Relaxed point defects in Ca2Nb2O7 (P21)

Each is one defect in a periodic cell, named by the atoms that it adds and removes. Nearby atoms may have rearranged, and its site needn't be the most stable one. Unless it was free, the lattice is the bulk crystal's, which may come from another functional.

V in place of one Nb atom (Ca16Nb15O56V, charge +3, atomic moments summing to 0.8 μB), loosely relaxed in r2SCAN:
88
Lattice="7.6773 -5.4834 -0.0001 7.6773 5.4834 -0.0001 -1.9418 0 13.2896" pbc="T T T"
O 10.495 -3.015 0.825
O 10.712 1.233 0.832
O 6.55 -4.346 0.944
Ca 0.836 -0.151 0.915
Ca 8.622 0.028 0.861
O 6.477 1.107 0.935
O 7.057 -1.648 1.298
O 6.802 3.833 1.275
O 10.252 -1.84 1.421
Ca 12.447 -0.358 1.376
O 2.687 -1.396 1.494
Ca 4.926 -0.556 1.477
Nb 6.66 2.318 2.35
Nb 10.495 2.435 2.294
Nb 6.787 -3.151 2.357
O 8.799 -3.779 2.535
O 8.605 1.86 2.536
O 4.838 -2.727 2.581
O 4.626 2.631 2.616
V 2.849 2.115 2.853
O 6.181 0.533 3.608
O 11.021 0.518 3.552
O 3.319 0.609 3.566
O 13.912 0.568 3.599
O 2.681 -2.276 4.248
O 6.987 -2.284 4.238
O 10.292 -2.343 4.228
O 6.862 3.216 4.229
Ca 4.825 -3.289 4.948
Nb 6.696 -0.502 5.097
Nb 10.584 -0.397 5.13
O 0.948 -0.085 5.073
O 8.638 -0.103 5.093
Ca 4.845 2.175 5.111
Nb 6.677 5.004 5.087
Nb 2.838 -0.594 5.278
O 12.443 -1.051 5.473
O 4.787 -1.032 5.483
Ca 8.582 2.256 5.461
Ca 8.602 -3.221 5.591
O 3.19 1.033 6.328
O 10.892 1.069 6.311
O 6.352 -4.476 6.365
O 6.421 1.006 6.353
O 7.061 -1.716 6.897
O 10.185 -1.712 6.87
O 2.479 -1.644 6.897
O 7.08 3.781 6.884
O 8.615 -3.765 7.825
Ca 12.495 -0.482 7.804
Ca 4.82 -0.434 7.844
O 8.66 1.735 7.76
O 4.799 2.639 8.049
O 4.76 -2.781 8.067
Nb 6.705 -3.2 8.207
Nb 2.843 2.28 8.223
Nb 6.753 2.295 8.192
Ca 8.633 -0.54 8.296
Nb 10.521 2.249 8.283
Ca 0.931 -0.52 8.352
O 3.079 0.524 9.019
O 6.527 0.527 9.021
O 10.788 0.511 9.004
O 6.457 -4.945 9.069
O 2.386 -2.151 9.704
O 7.188 -2.15 9.669
O 10.064 -2.13 9.676
O 7.185 3.35 9.653
O 4.784 -0.887 10.681
O 12.457 -0.94 10.711
O 0.948 0.026 10.655
O 8.642 0.081 10.652
Nb -1.005 -0.365 10.99
Nb 2.904 -0.314 11.041
Nb 6.672 -0.283 10.951
Nb 10.592 -0.292 11.027
Ca 8.625 -3.021 11.554
O 3.03 1.322 11.834
O 10.849 1.332 11.799
Ca 8.694 2.364 11.969
O 6.562 -4.355 12.106
O 6.472 1.187 12.06
O 6.942 -1.513 12.335
Ca 4.864 -2.741 12.405
Ca 4.732 2.731 12.409
O 6.894 3.894 12.384
O 2.739 -1.439 12.546
O 10.33 -1.41 12.512

V in place of one Nb atom (Ca16Nb15O56V, charge -4, atomic moments summing to 3.7 μB), loosely relaxed in r2SCAN:
88
Lattice="7.6773 -5.4834 -0.0001 7.6773 5.4834 -0.0001 -1.9418 0 13.2896" pbc="T T T"
Ca 0.928 -0.04 0.821
Ca 8.615 -0.016 0.8
O 3.095 1.27 0.789
O 10.749 1.271 0.778
O 6.455 1.126 0.943
O 6.455 -4.355 0.951
O 6.942 -1.63 1.258
O 6.957 3.823 1.258
Ca 4.723 -0.432 1.437
Ca 12.42 -0.437 1.409
O 2.545 -1.467 1.559
O 10.233 -1.458 1.557
Nb 10.496 -3.094 2.325
Nb 10.505 2.376 2.314
Nb 6.746 -3.124 2.38
Nb 6.731 2.317 2.377
O 8.636 -3.765 2.51
O 8.632 1.718 2.533
O 4.772 -2.655 2.603
O 4.783 2.835 2.618
O 3.377 0.578 3.591
O 11.08 0.588 3.59
O 13.869 0.61 3.633
O 6.185 0.638 3.655
O 6.966 -2.255 4.202
O 6.984 3.266 4.222
O 2.62 -2.267 4.268
O 10.317 -2.283 4.266
Ca 4.785 -3.271 4.979
Ca 4.781 2.204 4.981
Nb 2.9 -0.466 5.095
Nb 10.562 -0.459 5.092
O 0.96 -0.015 5.107
O 8.661 -0.036 5.052
Nb 6.697 5.042 5.135
Nb 6.711 -0.47 5.181
O 4.756 -1.028 5.499
O 12.484 -1.035 5.502
Ca 8.612 -3.158 5.585
Ca 8.624 2.294 5.555
O 6.392 -4.398 6.372
O 3.202 1.087 6.364
O 10.91 1.081 6.363
O 6.343 1.163 6.401
O 7.045 -1.565 6.847
O 2.477 -1.668 6.919
O 10.171 -1.653 6.896
O 7.108 3.862 6.895
Ca 4.846 -0.543 7.819
Ca 12.495 -0.344 7.779
O 8.603 1.694 7.813
O 8.647 -3.696 7.857
V 6.711 -3.219 8.054
O 4.756 -2.854 8.149
O 4.782 2.806 8.112
Nb 2.831 2.266 8.203
Nb 6.698 2.287 8.168
Nb 10.556 2.288 8.215
Ca 8.612 -0.582 8.322
Ca 0.948 -0.484 8.329
O 3.15 0.505 9.019
O 10.748 0.484 9.021
O 6.48 -4.965 9.095
O 6.371 0.618 9.096
O 7.124 -1.988 9.593
O 7.223 3.388 9.635
O 2.364 -2.108 9.698
O 10.06 -2.14 9.709
O 0.974 0.106 10.703
O 8.634 0.079 10.666
O 4.758 -1.036 10.771
O 4.768 4.49 10.75
Nb 6.708 -0.556 10.877
Nb -1.02 -0.331 10.867
Nb 2.905 -0.375 11.007
Nb 10.572 -0.365 10.985
O 3.195 1.28 11.741
O 10.831 1.285 11.74
Ca 8.593 2.282 11.847
Ca 8.708 -3.201 11.909
O 6.464 -4.355 12.044
O 6.483 1.05 12.007
O 6.946 3.898 12.313
O 6.957 -1.653 12.391
Ca 4.875 2.683 12.402
Ca 4.774 -2.783 12.453
O 2.653 -1.463 12.543
O 10.326 -1.466 12.523

V in place of one Nb atom (Ca16Nb15O56V, charge -3, atomic moments summing to 2.7 μB), loosely relaxed in r2SCAN:
88
Lattice="7.6773 -5.4834 -0.0001 7.6773 5.4834 -0.0001 -1.9418 0 13.2896" pbc="T T T"
Ca 0.937 -0.049 0.828
Ca 8.611 -0.012 0.794
O 3.076 1.275 0.786
O 10.762 1.275 0.782
O 6.453 -4.349 0.948
O 6.464 1.132 0.947
O 6.941 -1.635 1.251
O 6.946 3.832 1.263
Ca 12.411 -0.452 1.392
Ca 4.732 -0.429 1.433
O 10.229 -1.458 1.548
O 2.561 -1.472 1.559
Nb 10.494 -3.094 2.308
Nb 10.506 2.369 2.312
Nb 6.734 -3.133 2.358
Nb 6.73 2.328 2.378
O 8.625 -3.752 2.535
O 8.637 1.737 2.543
O 4.786 -2.657 2.632
O 4.769 2.828 2.62
O 3.374 0.587 3.585
O 11.067 0.579 3.597
O 13.876 0.627 3.647
O 6.19 0.624 3.652
O 6.977 -2.207 4.21
O 6.967 3.265 4.224
O 2.651 -2.257 4.279
O 10.294 -2.256 4.271
Ca 4.786 -3.275 4.995
Ca 4.784 2.202 4.988
Nb 2.897 -0.456 5.085
Nb 10.57 -0.471 5.1
O 0.971 -0.032 5.1
O 8.643 0.008 5.1
Nb 6.695 5.043 5.141
Nb 6.722 -0.469 5.177
O 4.783 -1.027 5.486
O 12.467 -1.024 5.495
Ca 8.604 -3.17 5.588
Ca 8.631 2.329 5.554
O 6.402 -4.404 6.381
O 3.223 1.055 6.354
O 6.342 1.11 6.37
O 10.896 1.059 6.355
O 7.046 -1.581 6.837
O 2.486 -1.677 6.922
O 10.171 -1.667 6.896
O 7.099 3.851 6.892
O 8.659 -3.709 7.849
Ca 4.842 -0.551 7.82
Ca 12.494 -0.356 7.803
O 8.592 1.697 7.797
V 6.713 -3.224 8.054
O 4.751 -2.867 8.146
O 4.792 2.777 8.075
Nb 2.827 2.264 8.219
Nb 6.711 2.293 8.195
Nb 10.554 2.293 8.226
Ca 8.608 -0.579 8.314
Ca 0.95 -0.486 8.333
O 3.148 0.502 9.021
O 10.735 0.481 9.017
O 6.489 -4.971 9.094
O 6.373 0.613 9.083
O 7.132 -1.992 9.589
O 7.215 3.373 9.647
O 10.071 -2.153 9.713
O 2.352 -2.121 9.707
O 0.97 0.102 10.703
O 8.638 0.073 10.663
O 4.768 4.499 10.733
O 4.756 -1.029 10.761
Nb 6.708 -0.554 10.872
Nb -1.024 -0.309 10.881
Nb 2.905 -0.369 11.011
Nb 10.574 -0.351 10.986
O 10.83 1.291 11.748
O 3.187 1.281 11.753
Ca 8.595 2.293 11.843
Ca 8.706 -3.185 11.89
O 6.487 1.052 11.998
O 6.459 -4.344 12.057
O 6.939 3.907 12.314
Ca 4.772 -2.768 12.436
O 6.95 -1.646 12.388
Ca 4.872 2.687 12.392
O 2.657 -1.461 12.544
O 10.334 -1.464 12.517

V in place of one Nb atom (Ca32Nb31O112V), relaxed in r2SCAN:
176
Lattice="7.6773 -10.9669 -0.0001 7.6773 10.9669 -0.0001 -1.9418 0 13.2896" pbc="T T T"
O 3.063 -4.197 0.786
O 10.731 -4.232 0.788
O 10.739 1.288 0.778
Ca 8.623 -5.481 0.879
O 6.492 -4.315 0.946
Ca 0.977 0.035 0.912
Ca 8.622 0.01 0.874
O 6.473 1.167 0.932
O 3.07 1.394 0.9
Ca 8.614 5.481 0.878
O 6.472 6.655 0.947
O 14.21 1.175 0.963
O 6.962 -7.076 1.262
O 6.947 -1.595 1.27
O 6.91 3.885 1.261
O 6.964 9.375 1.265
Ca 4.739 -5.887 1.397
Ca 12.424 -0.382 1.389
Ca 4.73 5.063 1.414
O 10.261 -1.457 1.51
O 2.594 -1.441 1.52
Ca 4.733 -0.373 1.457
O 10.26 4.038 1.526
O 2.559 3.921 1.57
Nb 2.83 -3.074 2.295
Nb 6.743 -3.098 2.349
Nb 10.51 -3.079 2.289
V 2.832 2.438 2.265
Nb 6.696 2.379 2.339
Nb 10.509 2.409 2.293
Nb 6.741 7.873 2.344
Nb 6.79 -8.57 2.36
O 8.638 -3.714 2.58
O 4.789 -2.672 2.637
O 12.465 -2.672 2.626
O 8.616 1.801 2.556
O 1.058 1.872 2.56
O 4.708 2.763 2.585
O 12.485 2.8 2.611
O 8.634 7.26 2.575
O 3.376 -4.908 3.588
O 6.212 -4.901 3.629
O 11.058 -4.919 3.561
O 3.352 0.57 3.582
O 6.195 0.572 3.611
O 11.053 0.575 3.58
O 13.927 0.593 3.624
O 6.208 6.067 3.624
O 2.671 3.237 4.207
O 6.915 3.24 4.237
O 6.953 -7.727 4.263
O 2.65 -2.262 4.271
O 10.333 -2.254 4.265
O 6.95 -2.241 4.256
O 10.337 3.225 4.27
O 6.946 8.725 4.256
Ca 4.735 2.191 4.933
Ca 4.772 -3.289 4.99
Nb 2.9 -0.465 5.047
Ca 12.459 2.194 4.973
Nb 2.901 4.995 5.033
Ca 4.772 7.677 4.987
Nb 6.689 -5.944 5.102
Nb 6.682 -0.461 5.095
Nb 10.578 -0.465 5.061
Nb 6.68 5.019 5.094
Nb 10.58 5.015 5.064
Nb 6.69 10.503 5.101
O 8.633 -5.557 5.151
O 0.952 -0.074 5.164
O 8.63 -0.068 5.15
O 8.63 5.4 5.151
O 4.795 -6.534 5.495
Ca 8.651 -3.197 5.517
O 4.795 -1.05 5.494
O 12.471 -1.045 5.492
Ca 1 2.289 5.492
Ca 8.634 2.297 5.505
O 4.793 4.431 5.492
Ca 8.645 7.771 5.524
O 10.904 -4.467 6.344
O 6.343 -9.937 6.376
O 3.226 -4.468 6.361
O 6.35 -4.449 6.375
O 3.227 1.023 6.352
O 6.344 1.038 6.36
O 10.908 1.02 6.353
O 6.349 6.514 6.371
O 7.07 -7.186 6.921
O 2.511 -1.727 6.938
O 7.072 -1.703 6.918
O 10.19 -1.718 6.924
O 2.512 3.752 6.906
O 7.075 3.777 6.912
O 10.189 3.763 6.928
O 7.072 9.259 6.924
Ca 4.772 -5.932 7.772
O 8.625 -3.786 7.793
Ca 4.765 -0.444 7.765
Ca 12.455 -0.445 7.773
O 0.947 1.694 7.785
O 8.625 1.694 7.785
Ca 4.766 5.039 7.758
O 8.624 7.175 7.801
O 4.787 -8.296 8.125
O 4.787 -2.811 8.131
O 4.786 2.675 8.132
O 4.789 8.156 8.126
Nb 6.736 -8.684 8.193
Nb 2.838 -3.204 8.233
Nb 6.733 -3.198 8.196
Nb 10.519 -3.208 8.217
Nb 2.839 2.275 8.218
Nb 6.73 2.282 8.189
Nb 10.517 2.277 8.221
Nb 6.734 7.765 8.203
Ca 8.647 -6.027 8.296
Ca 0.967 -0.543 8.311
Ca 8.647 -0.544 8.305
Ca 8.644 4.937 8.306
O 6.475 -10.457 9.048
O 3.09 -4.994 9.021
O 6.471 -4.976 9.04
O 3.087 0.496 9.021
O 6.472 0.504 9.032
O 10.766 0.491 9.018
O 3.088 5.974 9.013
O 6.468 5.986 9.039
O 7.208 -7.638 9.666
O 2.367 -2.162 9.711
O 7.21 -2.154 9.666
O 10.051 -2.162 9.694
O 2.366 3.328 9.69
O 7.205 3.328 9.66
O 10.046 3.318 9.7
O 7.204 8.812 9.673
O 4.791 -6.449 10.719
O 8.631 -5.408 10.657
O 4.783 -0.957 10.718
O 12.469 -0.955 10.721
O 0.955 0.071 10.669
O 8.634 0.071 10.663
O 4.783 4.52 10.719
O 8.632 5.546 10.666
Nb 6.681 -5.832 10.949
Nb 6.679 -0.35 10.945
Nb 6.678 5.129 10.949
Nb 2.916 -5.815 10.999
Nb -0.994 -0.344 10.962
Nb 2.912 -0.325 11.006
Nb 10.592 -0.329 10.998
Nb 2.913 5.159 10.995
O 3.164 -4.185 11.766
O 3.146 1.31 11.772
O 10.849 1.296 11.774
O 3.166 6.789 11.757
Ca 1.008 -3.135 11.914
Ca 8.684 -3.137 11.909
Ca 8.686 2.348 11.905
Ca 1.008 2.368 11.906
O 6.471 -4.338 12.038
O 6.471 1.148 12.032
O 6.472 6.627 12.038
O 6.501 -9.812 12.059
O 6.933 -1.564 12.346
Ca 4.806 -8.22 12.427
O 6.952 -7.04 12.362
Ca 4.793 -2.728 12.428
Ca 4.793 2.75 12.418
O 6.931 3.914 12.352
Ca 4.801 8.237 12.425
O 6.941 9.409 12.361
O 2.679 -1.432 12.524
O 10.36 -1.448 12.512
O 2.663 4.045 12.514
O 10.364 4.033 12.514
